Trigonal Sc8Se3 from first principles

Sc8Se3 was modelled from Bi8Se3 (R-3m; itself a constructed crystal) by replacing Bi by Sc.

The geometry is from r2SCAN+rVV10 (VASP, 450 eV cutoff) under symmetry constraints. Values from rev-vdW-DF2 (VASP) follow a separate relaxation.

Computing times, on virtual CPUs of a shared Intel Xeon server
Method | k-points | One run
r2SCAN+rVV10 (VASP) | 7×7×7 | 7.4 min on 12 CPUs
rev-vdW-DF2 (VASP) | 7×7×7 | 2.5 min on 6 CPUs
One run is the wall time to compute the 11-atom cell from scratch, at fixed geometry with those k-points, plus any analysis of its bands, orbitals and charges, which differs between methods.

The cell's proportions changed by 34% as it relaxed. The density of states is a broadened average over interpolated bands, and can be 20% or more from the value at the Fermi level itself.

data_Sc8Se3
_symmetry_space_group_name_H-M 'R-3m'
_symmetry_Int_Tables_number 166
_cell_length_a 3.577
_cell_length_b 3.577
_cell_length_c 68.961
_cell_angle_alpha 90
_cell_angle_beta 90
_cell_angle_gamma 120
loop_
_atom_site_label
_atom_site_fract_x
_atom_site_fract_y
_atom_site_fract_z
Se1 0 0 0
Se2 0 0 0.284
Sc1 0 0 0.0747
Sc2 0 0 0.1848
Sc3 0 0 0.3584
Sc4 0 0 0.4446

Property | Method and value
Formation energy (eV/atom) | r2SCAN+rVV10 gives −0.898, rev-vdW-DF2 gives −0.797
Volume per atom (Å³) | r2SCAN+rVV10 gives 23.15, rev-vdW-DF2 gives 22.73
Density of states within 0.4 eV of E_F (states/eV per atom) | r2SCAN+rVV10 gives 1.05, rev-vdW-DF2 gives 1.16

It has no band gap in r2SCAN+rVV10, and the states at the Fermi level are mainly Sc d.